Relaxed surfaces of ThCu2Sn2 (P4/nmm)

Miller indices refer to the conventional cell with roughly a = 4.4 Å, c = 10.3 Å. A slab's termination, or an adsorbate's site, needn't be the most stable one. Unless it was free, the lattice is the bulk crystal's, which may come from another functional.

A (112) slab with C added as an adsorbate (1 C, 12 Cu, 12 Sn and 6 Th atoms), relaxed in RPBE with the first 18 atoms held:
31
Lattice="6.3542 0 0 0 12.5005 0 0 0 22.4179" pbc="T T F"
Sn 0 11.123 6.507
Sn 1.69 2.969 7.011
Sn 4.664 2.969 7.011
Cu 1.887 9.329 7.049
Cu 4.467 9.329 7.049
Cu 0 4.994 7.08
Th 3.177 12.263 7.346
Th 3.177 6.339 7.553
Sn 0 7.511 7.61
Cu 0 0.913 7.758
Cu 3.177 3.482 9.34
Sn 3.177 9.658 9.296
Th 0 10.687 9.904
Sn 1.589 1.405 9.959
Sn 4.766 1.405 9.959
Th 0 4.624 10.014
Cu 1.589 7.656 9.959
Cu 4.766 7.656 9.959
Sn 3.236 5.698 10.611
Cu 3.183 11.86 10.647
C 0.775 3.966 12.129
Cu 6.184 2.16 12.244
Sn 6.144 7.912 12.344
Th 2.985 9.073 12.383
Th 2.896 3.16 12.567
Cu 1.605 6.027 12.643
Cu 6.291 10.429 12.859
Sn 1.59 12.481 12.879
Cu 4.136 6.217 13.01
Sn 4.633 12.483 12.976
Sn 6.081 4.677 14.02

A (112) slab (12 Cu, 12 Sn and 6 Th atoms), relaxed in RPBE with the first 18 atoms held:
30
Lattice="6.3542 0 0 0 12.5005 0 0 0 22.4179" pbc="T T F"
Sn 0 11.123 6.507
Sn 1.69 2.969 7.011
Sn 4.664 2.969 7.011
Cu 1.887 9.329 7.049
Cu 4.467 9.329 7.049
Cu 0 4.994 7.08
Th 3.177 12.263 7.346
Th 3.177 6.339 7.553
Sn 0 7.511 7.61
Cu 0 0.913 7.758
Cu 3.177 3.482 9.34
Sn 3.177 9.658 9.296
Th 0 10.687 9.904
Sn 1.589 1.405 9.959
Sn 4.766 1.405 9.959
Th 0 4.624 10.014
Cu 1.589 7.656 9.959
Cu 4.766 7.656 9.959
Sn 3.177 5.667 10.646
Cu 3.177 11.86 10.609
Cu 6.353 1.905 12.157
Sn 6.353 7.802 12.324
Th 3.176 8.949 12.363
Th 3.177 3.037 12.57
Cu 6.353 10.322 12.842
Cu 1.884 5.978 12.887
Cu 4.468 5.977 12.887
Sn 1.684 12.352 12.919
Sn 4.668 12.351 12.923
Sn 0 4.187 13.418
